Relaxed surfaces of Co3Ni2 (R-3m)

Miller indices refer to the conventional cell with roughly a = 2.5 Å, c = 30.5 Å. A slab's termination, or an adsorbate's site, needn't be the most stable one. Unless it was free, the lattice is the bulk crystal's, which may come from another functional.

A (0001) slab (Co3Ni2, net moment 6.5 μB), relaxed in RPBE:
5
Lattice="2.5087 0 0 -1.2544 2.1726 0 0 0 22.2169" pbc="T T F"
Ni 0 0 7.036
Co 1.254 0.724 9.059
Co 0 1.448 11.108
Co 0 0 13.158
Ni 1.254 0.724 15.181

A (0001) slab with N added as an adsorbate (Co12NNi8, net moment 25.1 μB), relaxed in RPBE with the first 12 atoms held:
21
Lattice="5.0175 0 0 -2.5087 4.3453 0 0 0 22.2169" pbc="T T F"
Ni 0 0 5.786
Ni 2.509 0 5.786
Ni -1.254 2.173 5.786
Ni 1.254 2.173 5.786
Co 1.254 0.724 7.809
Co 3.763 0.724 7.809
Co 0 2.897 7.809
Co 2.509 2.897 7.809
Co 0 1.448 9.858
Co 2.509 1.448 9.858
Co -1.254 3.621 9.858
Co 1.254 3.621 9.858
Co 2.509 0 11.845
Co 1.255 2.173 11.918
Co 3.762 2.173 11.918
Co 2.509 4.344 11.918
Ni 2.509 2.897 13.903
Ni 1.235 0.735 14.015
Ni 3.783 0.735 14.015
Ni 0 2.874 14.015
N 2.509 0 15.003

A (0001) slab with N added as an adsorbate (Co12NNi8, net moment 25.4 μB), relaxed in RPBE with the first 12 atoms held:
21
Lattice="5.0175 0 0 -2.5087 4.3453 0 0 0 22.2169" pbc="T T F"
Ni 0 0 5.786
Ni 2.509 0 5.786
Ni -1.254 2.173 5.786
Ni 1.254 2.173 5.786
Co 1.254 0.724 7.809
Co 3.763 0.724 7.809
Co 0 2.897 7.809
Co 2.509 2.897 7.809
Co 0 1.448 9.858
Co 2.509 1.448 9.858
Co -1.254 3.621 9.858
Co 1.254 3.621 9.858
Co 2.509 0 11.89
Co 1.255 2.173 11.898
Co 3.762 2.173 11.898
Co 2.509 4.344 11.898
Ni 2.509 2.897 13.903
Ni 1.263 0.719 14.028
Ni 3.754 0.719 14.028
Ni 0 2.907 14.028
N 0 1.448 15.043

A (0001) slab with N2 added as an adsorbate (Co12N2Ni8, net moment 26 μB), relaxed in RPBE with the first 12 atoms held:
22
Lattice="5.0175 0 0 -2.5087 4.3453 0 0 0 22.2169" pbc="T T F"
Ni 0 0 5.786
Ni 2.509 0 5.786
Ni -1.254 2.173 5.786
Ni 1.254 2.173 5.786
Co 1.254 0.724 7.809
Co 3.763 0.724 7.809
Co 0 2.897 7.809
Co 2.509 2.897 7.809
Co 0 1.448 9.858
Co 2.509 1.448 9.858
Co -1.254 3.621 9.858
Co 1.254 3.621 9.858
Co 0.01 0.007 11.917
Co 2.497 0.007 11.917
Co 1.253 2.16 11.917
Co 3.762 2.173 11.881
Ni 3.762 0.729 13.892
Ni -0.005 2.896 13.892
Ni 2.511 2.895 13.892
Ni 1.253 0.725 14.126
N 1.247 0.723 15.978
N 1.242 0.72 17.1
